Relaxed point defects in Ag2CuPO4 (P1)

Each is one defect in a periodic cell, named by the atoms that it adds and removes. Nearby atoms may have rearranged, and its site needn't be the most stable one. Unless it was free, the lattice is the bulk crystal's, which may come from another functional.

One Ag vacancy (Ag15Cu8O32P8, charge -1), loosely relaxed in r2SCAN:
63
Lattice="9.8836 0.0001 -0.0654 -1.211 -5.6113 8.4272 -4.6639 -4.2274 -8.321" pbc="T T T"
Ag -2.376 -4.083 -6.399
Ag 2.54 -4.147 -6.389
O -1.124 -5.785 -5.353
O 3.843 -5.829 -5.366
O 5.556 -3.113 -5.359
O 0.606 -3.137 -5.347
Ag 2.62 -2.152 -4.222
Cu -0.518 -3.979 -4.064
Cu 4.456 -4.001 -4.091
O -3.911 -5.305 -3.086
O 1.006 -5.313 -3.13
O 3.238 -4.19 -2.662
O -1.718 -4.114 -2.611
Ag 4.412 -6.984 -2.231
Ag -0.545 -6.928 -2.151
Ag -0.104 -2.049 -2.18
Ag 4.863 -2.041 -2.221
P 1.958 -4.768 -2.048
P -2.977 -4.735 -1.996
O 2.452 -5.964 -1.157
O 1.253 -3.719 -1.181
O 6.158 -3.71 -1.203
O 7.866 -1.016 -1.178
O -4.188 -8.685 -1.102
O 0.76 -8.632 -1.137
O -2.462 -5.919 -1.105
O 2.937 -1.056 -1.139
Ag 4.459 -4.967 0.003
Ag -0.01 -0.047 0.001
Ag 4.939 -0.02 -0.008
Cu 1.366 -6.785 0.149
Ag -0.488 -4.937 0.057
Cu 6.775 -1.911 0.11
Cu -3.586 -6.777 0.171
Cu 1.841 -1.893 0.168
O -1.47 -3.098 0.983
O -2.027 -8.065 1.105
O 2.891 -8.137 1.08
O 3.384 -3.227 1.084
O 5.088 -6.935 1.54
O 0.206 -6.955 1.612
O 5.566 -2.007 1.552
O 0.707 -2.001 1.666
Ag 1.797 -4.82 1.994
P -1.091 -7.523 2.212
P 3.833 -7.549 2.156
P -0.62 -2.623 2.156
P 4.31 -2.628 2.171
O 3.081 -6.519 3.009
O -0.157 -3.839 3.035
O -1.79 -6.494 3.08
O 4.799 -3.76 3.118
Ag 6.806 -2.862 4.102
Ag -3.514 -7.638 4.151
Ag 1.851 -2.812 4.172
Cu -1.274 -4.723 4.293
Cu 3.69 -4.663 4.332
O 0.285 -6.075 5.288
O 5.191 -6.033 5.272
O 7.416 -4.873 5.7
O 2.486 -4.895 5.759
P 6.15 -5.455 6.333
P 1.217 -5.496 6.37

One Cu vacancy (Ag16Cu7O32P8, charge -1), loosely relaxed in r2SCAN:
63
Lattice="9.8836 0.0001 -0.0654 -1.211 -5.6113 8.4272 -4.6639 -4.2274 -8.321" pbc="T T T"
Ag -2.417 -4.043 -6.469
Ag 2.609 -4.139 -6.441
O -1.127 -5.786 -5.368
O 5.594 -3.026 -5.366
O 3.852 -5.843 -5.348
O 0.705 -3.141 -5.272
Ag 2.634 -2.199 -4.184
Ag -2.801 -7.008 -4.13
Cu 4.521 -3.989 -4.108
Cu -0.489 -3.994 -4.039
O 1.026 -5.368 -3.076
O -3.899 -5.307 -3.053
O 3.253 -4.197 -2.692
O -1.833 -3.898 -2.685
Ag 4.483 -6.961 -2.222
Ag -0.066 -2.048 -2.16
Ag 4.837 -2.049 -2.222
Ag -0.633 -6.998 -2.064
P 2.002 -4.788 -2.03
P -2.951 -4.695 -1.982
O -4.277 -8.688 -1.154
O 0.793 -8.63 -1.151
O 1.279 -3.74 -1.173
O 6.103 -3.729 -1.162
O 2.899 -1.037 -1.172
O 7.855 -1.036 -1.184
O 2.537 -5.952 -1.121
O -2.347 -5.798 -1.108
Ag 4.95 -0.062 -0.1
Ag 4.649 -5.086 0.046
Ag -0.455 -4.962 0.043
Ag 3.986 -9.822 0.059
Cu 1.407 -6.79 0.145
Cu 1.811 -1.886 0.118
Cu 6.765 -1.921 0.097
O 3.381 -3.21 1.039
O -1.962 -8.258 1.142
O 2.916 -8.067 1.102
O -1.617 -3.246 1.12
O 0.6 -2.063 1.542
O 0.211 -7.01 1.57
O 5.025 -6.725 1.562
O 5.582 -2.045 1.558
Ag 1.813 -4.795 1.939
Ag 6.706 -4.931 2.06
P 4.286 -2.624 2.138
P -1.047 -7.63 2.189
P 3.836 -7.443 2.184
P -0.656 -2.668 2.178
O -1.794 -6.566 3.012
O 3.004 -6.499 3.078
O -0.127 -3.84 3.079
O 4.768 -3.789 3.079
Ag -3.509 -7.675 4.168
Ag 6.812 -2.855 4.172
Cu -1.229 -4.736 4.334
Cu 3.643 -4.673 4.317
O 0.264 -6.083 5.24
O 5.182 -6.028 5.26
O 2.435 -4.865 5.744
O 7.429 -4.915 5.686
P 1.162 -5.477 6.343
P 6.152 -5.473 6.321

One interstitial O atom (Ag16Cu8O33P8, charge -2), loosely relaxed in r2SCAN:
65
Lattice="9.8836 0.0001 -0.0654 -1.211 -5.6113 8.4272 -4.6639 -4.2274 -8.321" pbc="T T T"
Ag 0.275 -4.185 -8.233
Ag -2.307 -4.127 -6.38
Ag 2.391 -4.127 -6.303
O 0.468 -3.263 -5.476
O -1.112 -5.958 -5.355
O 3.849 -5.688 -5.382
O 5.529 -3.11 -5.32
Ag 2.411 -2.182 -4.302
Ag 2.201 -6.994 -4.211
Ag 7.476 -2.205 -4.227
Cu -0.545 -4.034 -4.146
Cu 4.391 -3.906 -4.045
O -3.977 -5.286 -3.226
O 1.052 -5.374 -3.133
O -1.684 -4.319 -2.672
O 3.22 -4.139 -2.604
Ag -0.003 -1.988 -2.517
Ag 4.443 -6.99 -2.199
Ag -0.56 -6.926 -2.061
P -3.011 -4.84 -2.107
Ag 4.915 -2.017 -2.147
P 1.948 -4.767 -2.037
O -2.635 -6.11 -1.299
O 6.215 -3.779 -1.281
O 1.158 -3.699 -1.253
O 2.912 -1.112 -1.242
O 7.888 -0.997 -1.208
O -4.166 -8.715 -1.069
O 0.78 -8.618 -1.14
O 2.441 -5.913 -1.094
Ag 4.501 -4.996 -0.058
Ag -0.377 -4.809 -0.056
Ag -0.014 -0.071 -0.056
Cu 1.849 -1.897 0.128
Cu 6.768 -1.859 0.069
Cu -3.57 -6.802 0.198
Cu 1.374 -6.824 0.216
O -1.451 -2.899 0.95
O 3.304 -3.326 1.022
O 2.962 -8.142 1.06
O -2.152 -8.112 1.161
O -1.587 -5.847 1.374
O 5.532 -2.191 1.454
O 5.132 -6.956 1.611
O 0.745 -1.882 1.676
O 0.353 -7.212 1.753
P -1.183 -7.277 2.125
Ag 1.624 -4.929 2.079
P 4.26 -2.757 2.088
P -0.607 -2.471 2.135
P 3.84 -7.555 2.175
Ag 6.627 -4.83 2.176
O 3.088 -6.514 3.011
O 4.766 -3.932 3.005
O -0.194 -3.694 3.032
O -1.677 -6.729 3.527
Ag 1.849 -2.883 4.174
Cu -1.281 -4.703 4.253
Cu 3.683 -4.732 4.358
O 5.251 -5.986 5.233
O 0.428 -5.874 5.162
O 7.459 -4.813 5.728
O 2.611 -4.835 5.906
P 6.181 -5.421 6.325
P 1.281 -5.455 6.364

One interstitial O atom (Ag16Cu8O33P8, charge -1, atomic moments summing to 1 μB), loosely relaxed in r2SCAN:
65
Lattice="9.8836 0.0001 -0.0654 -1.211 -5.6113 8.4272 -4.6639 -4.2274 -8.321" pbc="T T T"
Ag 0.268 -4.216 -8.276
Ag -2.341 -4.124 -6.378
Ag 2.414 -4.123 -6.329
O 3.829 -5.722 -5.416
O 0.482 -3.249 -5.436
O 5.497 -3.123 -5.356
O -1.079 -5.929 -5.349
Ag 2.462 -2.161 -4.271
Ag 7.435 -2.209 -4.205
Cu -0.562 -4.054 -4.145
Cu 4.373 -3.949 -4.061
O 5.887 -5.297 -3.244
O 1.02 -5.389 -3.119
O -1.733 -4.237 -2.671
O 3.168 -4.113 -2.613
Ag -0.019 -1.994 -2.491
Ag 4.426 -6.981 -2.217
Ag 4.903 -2.01 -2.186
Ag -0.591 -6.936 -2.1
P -3.026 -4.81 -2.075
P 1.925 -4.782 -2.031
O -2.587 -6.052 -1.252
O 6.173 -3.763 -1.253
O 1.115 -3.749 -1.209
O 2.911 -1.081 -1.232
O 7.896 -0.973 -1.211
O -4.159 -8.673 -1.079
O 0.771 -8.594 -1.132
O 2.446 -5.923 -1.092
Ag -0.017 -0.051 -0.059
Ag 4.506 -4.992 -0.043
Ag -0.307 -4.863 0.015
Cu 1.849 -1.87 0.125
Cu 6.783 -1.858 0.059
Cu -3.556 -6.843 0.186
Cu 1.379 -6.832 0.229
O -1.437 -2.973 0.933
O 2.954 -8.083 1.018
O 3.316 -3.303 1.032
O -2.136 -8.141 1.167
O -1.461 -5.878 1.39
O 5.554 -2.166 1.45
O 5.135 -6.943 1.606
O 0.394 -7.318 1.748
O 0.739 -1.9 1.659
Ag 1.681 -4.891 2.136
Ag 6.679 -4.874 2.141
P 4.286 -2.735 2.089
P -0.606 -2.504 2.12
P 3.837 -7.541 2.157
P -1.149 -7.373 2.153
O 3.088 -6.509 3.007
O 4.801 -3.917 2.995
O -0.178 -3.709 3.036
O -1.741 -6.748 3.488
Ag 6.847 -2.773 4.09
Ag 1.865 -2.833 4.174
Cu -1.281 -4.705 4.254
Cu 3.702 -4.707 4.337
O 5.235 -5.971 5.245
O 0.371 -5.894 5.191
O 7.435 -4.776 5.712
O 2.577 -4.833 5.848
P 6.173 -5.397 6.327
P 1.262 -5.439 6.357

One interstitial Ag atom (Ag17Cu8O32P8, charge +1), loosely relaxed in r2SCAN:
65
Lattice="9.8836 0.0001 -0.0654 -1.211 -5.6113 8.4272 -4.6639 -4.2274 -8.321" pbc="T T T"
Ag 2.518 -4.077 -6.337
Ag -2.423 -4.109 -6.201
O 3.997 -5.736 -5.474
O -1 -5.789 -5.382
O 0.583 -3.113 -5.26
O 5.584 -3.141 -5.333
Cu 4.486 -4.035 -4.081
Ag 7.535 -2.094 -4.111
Cu -0.518 -3.971 -3.997
Ag 2.504 -2.35 -3.916
O 1.002 -5.362 -3.218
O -3.87 -5.33 -3.12
O 3.287 -4.352 -2.672
O -1.654 -4.213 -2.545
Ag -0.546 -6.945 -2.189
Ag 4.4 -6.903 -2.224
Ag 4.865 -2.035 -2.182
P 1.948 -4.862 -2.117
P -2.969 -4.78 -1.996
Ag -0.124 -2.037 -2.05
O 1.262 -3.759 -1.298
O 2.372 -6.053 -1.192
O 6.179 -3.721 -1.234
O -4.213 -8.568 -1.079
O -2.521 -5.982 -1.089
O 7.838 -1.002 -1.145
O 2.912 -0.94 -1.091
O 0.7 -8.629 -1.03
Ag 4.575 -4.94 -0.024
Ag 4.921 -0.073 0.03
Ag 3.956 -9.763 0.05
Ag -0.645 -5.061 0.055
Cu 1.308 -6.86 0.155
Cu -3.6 -6.85 0.217
Cu 6.839 -1.844 0.201
Cu 1.846 -1.698 0.221
O 3.696 -2.92 0.805
Ag 1.962 -4.417 0.9
O -1.446 -3.139 0.983
O -2.096 -8.16 1.173
O 2.845 -8.08 1.187
O 0.101 -6.967 1.611
O 5.052 -6.898 1.595
O 0.849 -2.273 1.67
O 5.86 -2.099 1.781
Ag 6.725 -4.852 1.994
P -0.577 -2.654 2.149
P 4.431 -2.594 2.116
P -1.163 -7.573 2.246
P 3.829 -7.545 2.247
O 4.687 -3.899 2.935
O -1.882 -6.517 3.096
O -0.317 -3.858 3.126
O 3.137 -6.578 3.209
Ag 1.263 -5.428 3.165
Ag 6.858 -2.745 4.012
Ag 1.945 -2.751 4.095
Cu 3.685 -4.675 4.335
Cu -1.408 -4.658 4.426
O 0.296 -5.977 5.33
O 5.198 -5.956 5.304
O 2.509 -4.789 5.827
O 7.399 -4.783 5.853
P 1.222 -5.372 6.418
P 6.117 -5.407 6.411

One interstitial Cu atom (Ag16Cu9O32P8, charge +1), loosely relaxed in r2SCAN:
65
Lattice="9.8836 0.0001 -0.0654 -1.211 -5.6113 8.4272 -4.6639 -4.2274 -8.321" pbc="T T T"
Ag 2.604 -4.104 -6.483
Ag -2.487 -4.122 -6.334
O -1.135 -5.76 -5.354
O 3.748 -5.761 -5.411
O 5.438 -3.172 -5.333
O 0.424 -3.063 -5.109
Ag 2.559 -2.164 -4.22
Cu 4.36 -4.041 -4.063
Cu -0.642 -4.031 -3.939
Ag 7.094 -2.542 -3.754
O 0.972 -5.398 -3.113
O -3.971 -5.417 -2.971
O 3.162 -4.201 -2.637
O -1.736 -4.324 -2.448
Ag -0.043 -1.942 -2.358
Ag -0.619 -6.955 -2.168
Ag 4.347 -6.881 -1.997
P 1.862 -4.752 -2.041
Ag 4.676 -2.297 -1.959
P -3.03 -4.909 -1.86
O 7.786 -1.07 -1.369
O 1.11 -3.67 -1.262
O -4.011 -8.596 -1.171
O 0.819 -8.595 -1.237
O 2.846 -1.097 -1.237
O 6.131 -3.857 -1.065
O -2.534 -6.086 -0.967
O 2.359 -5.866 -1.043
Ag -5.799 -9.774 0.023
Cu 6.715 -1.819 -0.001
Ag -0.459 -4.965 0.077
Cu 1.752 -1.874 0.095
Cu 1.362 -6.832 0.179
Ag 4.261 -5.05 0.161
Cu -3.622 -6.871 0.348
O 3.101 -7.972 0.98
O -1.5 -3.093 0.992
O 3.292 -3.132 1.009
O -2.083 -8.296 1.15
O 0.348 -7.632 1.481
Ag 6.651 -4.503 1.505
O 5.512 -1.954 1.454
O 0.629 -1.877 1.604
O 5.256 -6.942 1.854
Ag 1.689 -4.878 2.049
P -1.054 -7.725 2.13
P 4.242 -2.557 2.081
P -0.646 -2.529 2.144
P 3.871 -7.521 2.225
O -1.463 -6.312 2.58
O 3.067 -6.51 3.047
O 4.757 -3.756 2.962
O -0.149 -3.692 3.073
Cu 6.942 -6.043 3.593
Ag 6.756 -2.878 4.05
Ag 1.872 -2.797 4.154
Cu 3.713 -4.638 4.267
Cu -1.097 -4.498 4.495
O 5.649 -5.693 4.925
O 0.39 -5.892 5.147
O 2.698 -5.021 5.785
O 7.742 -4.783 6.018
P 1.309 -5.452 6.305
P 6.329 -5.345 6.296
Ag 3.726 -5.585 8.169

One interstitial P atom (Ag16Cu8O32P9, charge +3), loosely relaxed in r2SCAN:
65
Lattice="9.8836 0.0001 -0.0654 -1.211 -5.6113 8.4272 -4.6639 -4.2274 -8.321" pbc="T T T"
Ag 2.776 -4.267 -6.43
Ag -2.525 -4.086 -6.285
O -1.084 -5.661 -5.41
O 5.468 -3.128 -5.4
O 4.024 -5.919 -5.307
O 0.59 -3.288 -5.113
Ag 2.12 -6.978 -4.225
Ag -2.784 -6.885 -4.154
Cu 4.443 -3.971 -4.072
Ag 7.468 -2.185 -4.097
Ag 2.616 -2.077 -4.089
Cu -0.615 -4.051 -3.907
O 0.945 -5.411 -3.052
O 5.951 -5.252 -3.113
O 3.16 -4.158 -2.725
O -1.725 -4.111 -2.421
Ag 4.907 -1.967 -2.317
Ag -0.108 -1.975 -2.197
Ag -0.732 -6.952 -2.101
Ag 4.409 -6.819 -2.144
P 1.928 -4.763 -2.062
P -3.034 -4.725 -1.902
O 7.777 -0.981 -1.322
O 0.629 -8.613 -1.201
O 1.201 -3.688 -1.231
O -4.156 -8.496 -1.096
O 2.471 -5.877 -1.083
O 6.081 -3.684 -1.138
O 2.775 -0.976 -1.09
O -2.559 -5.92 -1.013
Ag 4.866 -0.1 -0.201
Ag -0.253 -4.887 -0.099
Ag 4.437 -4.878 -0.009
Cu 6.74 -1.891 0.016
Ag -0.032 -0.107 -0.037
Cu 1.434 -6.978 0.056
Cu -3.649 -6.875 0.211
Cu 1.853 -1.86 0.264
O -1.339 -2.818 0.778
O 3.087 -8.062 0.877
O 3.473 -3.034 0.949
O -2.022 -8.217 1.239
O 0.507 -7.857 1.425
O 5.704 -2.012 1.625
O 5.136 -6.865 1.699
Ag 2.025 -4.827 1.787
O 0.927 -2.429 1.843
P -1.417 -5.254 1.863
P -0.828 -7.976 2.134
P 3.813 -7.538 2.12
P -0.569 -2.595 2.053
P 4.33 -2.493 2.111
Ag 6.285 -4.989 2.403
O -1.032 -6.509 2.789
O -0.582 -4.133 2.794
O 2.956 -6.558 2.937
O 4.633 -3.708 3.08
Cu 3.56 -4.593 4.334
Cu -1.276 -4.611 4.557
O 5.345 -5.821 5.021
O 0.201 -5.901 5.316
O 2.514 -4.971 5.806
O 7.437 -4.614 5.908
P 6.129 -5.346 6.268
P 1.165 -5.39 6.413

One interstitial P atom (Ag16Cu8O32P9, charge +2, atomic moments summing to 1 μB), loosely relaxed in r2SCAN:
65
Lattice="9.8836 0.0001 -0.0654 -1.211 -5.6113 8.4272 -4.6639 -4.2274 -8.321" pbc="T T T"
Ag 2.8 -4.259 -6.381
Ag -2.53 -4.076 -6.316
O -1.097 -5.649 -5.421
O 5.475 -3.109 -5.381
O 4.036 -5.91 -5.281
O 0.592 -3.283 -5.114
Ag 2.132 -6.961 -4.191
Ag -2.8 -6.905 -4.161
Cu 4.432 -3.948 -4.077
Ag 7.489 -2.156 -4.124
Cu -0.612 -4.024 -3.91
O 0.947 -5.39 -3.055
O -3.919 -5.227 -3.099
O 3.177 -4.172 -2.723
O -1.716 -4.114 -2.428
Ag 4.9 -1.983 -2.296
Ag -0.147 -1.979 -2.159
Ag -0.746 -6.941 -2.138
Ag 4.452 -6.819 -2.148
P 1.942 -4.763 -2.062
P -3.037 -4.726 -1.93
O 7.715 -0.974 -1.297
O 0.634 -8.57 -1.24
O 1.221 -3.689 -1.226
O 6.084 -3.692 -1.158
O -4.162 -8.535 -1.112
O -2.588 -5.947 -1.075
O 2.484 -5.889 -1.105
O 2.741 -1.024 -1.091
Ag 4.845 -0.098 -0.209
Ag -0.251 -4.903 -0.113
Cu 1.452 -6.997 0.048
Ag 4.452 -4.889 0.01
Ag -0.048 -0.093 -0.027
Cu 6.71 -1.843 0.073
Cu -3.634 -6.843 0.221
Cu 1.817 -1.871 0.277
O -1.344 -2.768 0.792
O 3.127 -8.022 0.882
O 3.46 -3.036 0.95
O -2.004 -8.229 1.227
O 0.521 -7.891 1.42
O 5.215 -6.901 1.739
Ag 1.984 -4.85 1.728
O 5.703 -2.062 1.664
P -1.443 -5.249 1.834
O 0.922 -2.428 1.863
P -0.817 -7.971 2.128
P 3.856 -7.514 2.129
P -0.578 -2.595 2.071
P 4.306 -2.503 2.12
Ag 6.277 -4.922 2.438
O -1.037 -6.514 2.771
O -0.601 -4.116 2.797
O 3.012 -6.511 2.928
O 4.573 -3.712 3.1
Ag 1.417 -7.679 4.309
Cu 3.529 -4.618 4.349
Cu -1.279 -4.603 4.557
O 5.371 -5.797 5.005
O 0.192 -5.945 5.3
O 2.512 -5.048 5.817
O 7.486 -4.668 5.951
P 6.133 -5.335 6.268
P 1.145 -5.439 6.408

O in place of one Ag atom (Ag15Cu8O33P8, charge -1), loosely relaxed in r2SCAN:
64
Lattice="9.8836 0.0001 -0.0654 -1.211 -5.6113 8.4272 -4.6639 -4.2274 -8.321" pbc="T T T"
Ag 2.56 -4.104 -6.492
Ag -2.464 -4.112 -6.197
O 3.811 -5.823 -5.379
O 5.503 -3.147 -5.442
O -1.059 -5.709 -5.337
O 0.602 -3.062 -5.303
Ag 2.653 -2.147 -4.256
Cu 4.45 -4.055 -4.133
Cu -0.506 -3.943 -4.031
O 1.012 -5.362 -3.084
O -3.863 -5.33 -3.107
O 3.238 -4.189 -2.687
O -1.718 -4.056 -2.584
Ag 4.969 -2.003 -2.359
Ag -0.666 -6.967 -2.204
Ag -0.226 -1.959 -2.201
P -2.987 -4.705 -2.017
P 1.972 -4.746 -2.041
Ag 4.307 -7.215 -1.732
O -3.612 -8.398 -1.467
O 6.096 -3.67 -1.264
O 0.772 -8.513 -1.221
O 1.26 -3.677 -1.213
O 7.714 -0.976 -1.212
O 2.486 -5.896 -1.089
O -2.447 -5.811 -1.04
O 3.186 -1.2 -0.964
O 1.112 -0.533 -0.754
Ag -0.871 -9.714 -0.003
Ag -0.409 -4.859 -0.016
Ag 4.452 -4.858 0.008
Cu -3.57 -6.788 0.146
Cu 6.686 -1.847 0.09
Cu 1.353 -6.772 0.158
Cu 1.94 -1.849 0.209
O 2.813 -8.125 1.018
O -1.55 -3.157 1.041
O -2.098 -8.138 1.146
O 3.202 -3.124 1.105
O 5.059 -6.999 1.446
O 5.556 -2.259 1.532
O 0.084 -6.909 1.552
O 0.659 -1.993 1.614
Ag 6.674 -4.778 1.975
P 3.784 -7.59 2.063
Ag 1.711 -4.877 2.141
P -1.156 -7.526 2.205
P -0.633 -2.605 2.15
P 4.214 -2.617 2.186
O -1.906 -6.473 3.033
O 3.126 -6.52 2.952
O -0.188 -3.816 3.062
O 4.582 -3.819 3.108
Ag 6.806 -2.833 4.143
Ag 6.258 -7.704 4.207
Cu 3.599 -4.8 4.39
Cu -1.225 -4.705 4.39
Ag 1.626 -3.168 4.604
O 5.392 -5.803 5.083
O 0.286 -6.125 5.302
O 2.616 -5.616 5.713
O 7.561 -4.805 5.855
P 6.205 -5.361 6.315
P 1.127 -5.693 6.555

O in place of one Ag atom (Ag15Cu8O33P8, charge -3), loosely relaxed in r2SCAN:
64
Lattice="9.8836 0.0001 -0.0654 -1.211 -5.6113 8.4272 -4.6639 -4.2274 -8.321" pbc="T T T"
Ag 2.54 -4.214 -6.415
Ag -2.562 -4.008 -6.434
O -1.092 -5.699 -5.376
O 5.388 -2.932 -5.35
O 3.919 -5.784 -5.268
O 0.58 -3.389 -5.224
Ag 7.449 -2.288 -4.207
Ag -2.829 -7.015 -4.092
Cu 4.346 -3.935 -4.107
Cu -0.523 -4.195 -3.892
O -3.656 -4.803 -3.713
O 0.997 -5.475 -2.941
O 3.267 -4.395 -2.624
P -3.112 -4.732 -2.285
O -1.579 -4.458 -2.342
Ag -0.152 -2.128 -2.255
Ag 4.741 -1.974 -2.33
P 1.978 -4.851 -1.934
Ag 4.344 -6.991 -1.795
O -3.311 -6.134 -1.653
Ag -0.885 -6.969 -1.613
O 6.076 -3.615 -1.57
O 7.766 -1.092 -1.369
O 0.663 -8.723 -1.157
O 1.297 -3.703 -1.163
O 2.886 -1.133 -1.159
O -4.332 -8.855 -1.034
O 2.43 -5.951 -0.92
Ag 9.729 -0.208 -0.096
Ag -0.557 -4.729 0.026
Cu 6.763 -2.195 0.041
Ag 4.959 -0.183 -0.008
Cu 1.234 -6.773 0.309
Cu 1.919 -1.925 0.306
Ag 5.035 -4.87 0.42
Cu -2.494 -6.406 0.643
O 7.244 -4.631 0.76
O -1.089 -2.417 0.769
O 2.77 -8.191 1.036
O 3.495 -3.207 1.104
O -1.953 -8.19 1.223
O 5.031 -7.081 1.278
O 5.643 -1.98 1.62
O 0.257 -7.135 1.904
Ag 1.702 -4.674 1.917
P 3.763 -7.481 1.999
O 0.986 -2.01 2.011
P 4.35 -2.571 2.224
P -0.499 -2.46 2.174
P -1.06 -7.725 2.427
O 3.067 -6.318 2.727
O -0.377 -3.874 2.82
O 4.785 -3.672 3.226
O -1.814 -6.769 3.337
Ag 1.478 -7.634 4.087
Ag 6.853 -2.796 4.148
Cu -1.357 -4.742 4.211
Cu 3.631 -4.603 4.398
O 5.128 -5.98 5.129
O 0.265 -6.106 5.251
O 7.332 -4.81 5.659
O 2.4 -4.875 5.833
P 6.072 -5.472 6.239
P 1.134 -5.556 6.396

O in place of one Ag atom (Ag15Cu8O33P8, charge -2, atomic moments summing to 1 μB), loosely relaxed in r2SCAN:
64
Lattice="9.8836 0.0001 -0.0654 -1.211 -5.6113 8.4272 -4.6639 -4.2274 -8.321" pbc="T T T"
Ag 2.594 -4.079 -6.535
Ag -2.464 -4.105 -6.337
O 3.765 -5.826 -5.376
O -1.091 -5.716 -5.385
O 5.449 -3.197 -5.428
O 0.603 -3.131 -5.339
Ag 7.48 -2.141 -4.231
Cu 4.393 -4.048 -4.107
Cu -0.496 -3.969 -4.028
O -3.785 -5.225 -3.17
O 1.002 -5.384 -3.083
O 3.262 -4.285 -2.639
O -1.65 -4.005 -2.527
Ag 4.927 -1.975 -2.432
Ag -0.719 -7.023 -2.15
Ag -0.158 -1.93 -2.177
P 1.965 -4.801 -2.028
P -2.961 -4.641 -2.031
O -3.57 -8.3 -1.546
O 6.111 -3.611 -1.291
O 0.714 -8.575 -1.187
Ag 4.202 -7.612 -1.197
O 1.268 -3.71 -1.214
O 7.747 -0.986 -1.236
O 2.431 -5.961 -1.07
O 3.157 -1.181 -1.05
O -2.465 -5.758 -1.042
Ag 4.462 -4.858 -0.088
Ag -0.421 -4.837 -0.017
Cu 6.721 -1.853 0.078
Cu -3.532 -6.73 0.179
Cu 1.314 -6.74 0.222
Cu 1.868 -1.829 0.161
O 2.924 -8.093 0.948
O -1.993 -8.072 1.074
O -1.602 -3.194 1.073
O 3.236 -3.172 1.077
O 5.216 -7.128 1.547
O 5.548 -2.205 1.503
O 0.599 -2.018 1.6
O 0.174 -6.896 1.683
Ag 6.66 -4.808 2.012
P 3.847 -7.61 2.068
Ag 1.734 -4.803 2.145
P 4.217 -2.615 2.147
P -1.113 -7.543 2.218
P -0.673 -2.618 2.169
O 3.183 -6.505 2.887
O -1.892 -6.531 3.064
O -0.215 -3.817 3.082
O 4.637 -3.791 3.092
Ag 6.777 -2.859 4.135
Ag 1.458 -7.693 4.165
Cu 3.59 -4.739 4.337
Cu -1.247 -4.714 4.401
Ag 1.623 -3.104 4.584
O 5.358 -5.851 5.081
O 0.264 -6.105 5.299
O 2.595 -5.532 5.628
O 7.462 -4.74 5.81
P 6.158 -5.382 6.307
P 1.116 -5.632 6.552
O -0.123 -5.928 7.684
Ag 3.728 -5.596 8.339

O in place of one Cu atom (Ag16Cu7O33P8, charge -1), loosely relaxed in r2SCAN:
64
Lattice="9.8836 0.0001 -0.0654 -1.211 -5.6113 8.4272 -4.6639 -4.2274 -8.321" pbc="T T T"
Ag 5.134 -4.242 -8.324
Ag 2.652 -4.161 -6.498
Ag -2.46 -3.969 -6.53
O 3.823 -5.883 -5.352
O -1.15 -5.762 -5.416
O 0.739 -3.207 -5.351
O 5.515 -3.134 -5.292
Ag -2.804 -6.995 -4.151
Cu -0.436 -4.014 -4.123
Cu 4.39 -4.048 -4.098
Ag 2.52 -2.251 -4.142
O 0.993 -5.437 -3.101
O -3.916 -5.294 -3.066
O 3.203 -4.253 -2.677
O -1.656 -4.172 -2.723
Ag 4.76 -1.967 -2.386
Ag -0.053 -2.065 -2.236
Ag -0.581 -6.983 -2.106
P -2.974 -4.582 -2.097
Ag 4.525 -6.963 -1.979
P 1.951 -4.85 -2.041
O 6.221 -3.467 -1.414
O 1.222 -3.79 -1.201
O 2.892 -1.098 -1.189
O 7.903 -1.038 -1.203
O -4.295 -8.776 -1.061
O 0.791 -8.664 -1.132
O 2.482 -6.009 -1.136
O -2.409 -5.663 -1.045
O -3.516 -6.1 -0.126
Ag 4.962 -0.112 -0.109
Cu 1.41 -6.846 0.148
Ag -0.385 -4.979 0.103
Ag 4.522 -4.898 0.112
Cu 1.786 -1.902 0.122
Cu 6.8 -1.935 0.087
O 3.339 -3.228 1.05
O -1.941 -8.275 1.106
O 2.944 -8.03 1.148
O -1.56 -3.243 1.077
O 5.568 -2.086 1.53
O 0.215 -7.011 1.559
O 0.623 -2.04 1.585
O 5.064 -6.784 1.83
Ag 6.748 -4.996 1.979
Ag 1.83 -4.871 2.024
P 4.267 -2.625 2.137
P -1.034 -7.659 2.162
P -0.643 -2.676 2.175
P 3.822 -7.485 2.308
O -1.75 -6.628 3.041
O -0.116 -3.854 3.069
O 4.716 -3.777 3.102
O 2.958 -6.565 3.206
Ag -3.496 -7.687 4.146
Ag 6.789 -2.926 4.103
Cu -1.215 -4.701 4.356
Cu 3.616 -4.679 4.355
O 0.287 -6.039 5.232
O 5.232 -6.015 5.238
O 7.451 -4.868 5.709
O 2.439 -4.827 5.833
P 6.183 -5.469 6.319
P 1.162 -5.494 6.382
